Relaxed point defects in Sn2I2Te (R-3m)

Each is one defect in a periodic cell, named by the atoms that it adds and removes. Nearby atoms may have rearranged, and its site needn't be the most stable one. Unless it was free, the lattice is the bulk crystal's, which may come from another functional.

Na in place of one Sn atom (I20NaSn19Te10, charge -1), relaxed in r2SCAN+rVV10:
50
Lattice="11.1857 -3.8748 0 -4.4743 2.5832 -10.6919 0 15.4994 0" pbc="T T T"
Te 0.008 2.583 -10.685
Sn 6.673 1.286 -8.855
Sn 0.008 5.139 -8.863
Sn 4.444 5.139 -8.87
Sn -2.244 9.041 -8.883
Sn 2.23 9.043 -8.871
Sn 6.709 9.04 -8.872
Sn 0.01 12.953 -8.864
Sn 4.468 12.956 -8.87
Sn -2.203 16.788 -8.854
Na 2.235 1.289 -8.656
I 4.504 -0.014 -7.012
I -2.243 3.886 -6.99
I 2.226 3.937 -7.021
I 6.698 3.874 -6.997
I -0.014 7.765 -6.999
I 4.472 7.766 -7.008
I -2.252 11.622 -7.002
I 2.226 11.635 -6.995
I 6.699 11.619 -7.007
I -0.048 15.476 -7.019
I 6.721 -1.297 -3.72
I -0.018 2.586 -3.72
I 4.49 2.561 -3.713
I 8.949 2.57 -3.716
I 6.733 6.42 -3.731
I 2.281 6.492 -3.708
I 0.017 10.336 -3.717
I 8.965 10.341 -3.712
I 4.492 10.354 -3.716
I 2.255 14.203 -3.71
Sn 4.471 5.178 -1.855
Sn 8.942 5.165 -1.857
Sn 8.957 -2.567 -1.83
Sn 2.289 1.276 -1.802
Sn 6.717 1.274 -1.823
Sn -0.036 5.12 -1.808
Sn 2.238 9.026 -1.84
Sn 6.723 9.089 -1.823
Sn 0.005 12.926 -1.839
Sn 4.496 12.923 -1.821
Te -0.002 0.005 -0.011
Te 8.939 -0.003 -0.004
Te 2.237 3.885 -0.014
Te 6.715 3.878 -0.009
Te 4.477 7.746 -0.01
Te 8.948 7.744 -0.015
Te 0.009 7.754 -0.017
Te 2.239 11.636 -0.006
Te 6.715 11.62 -0.013
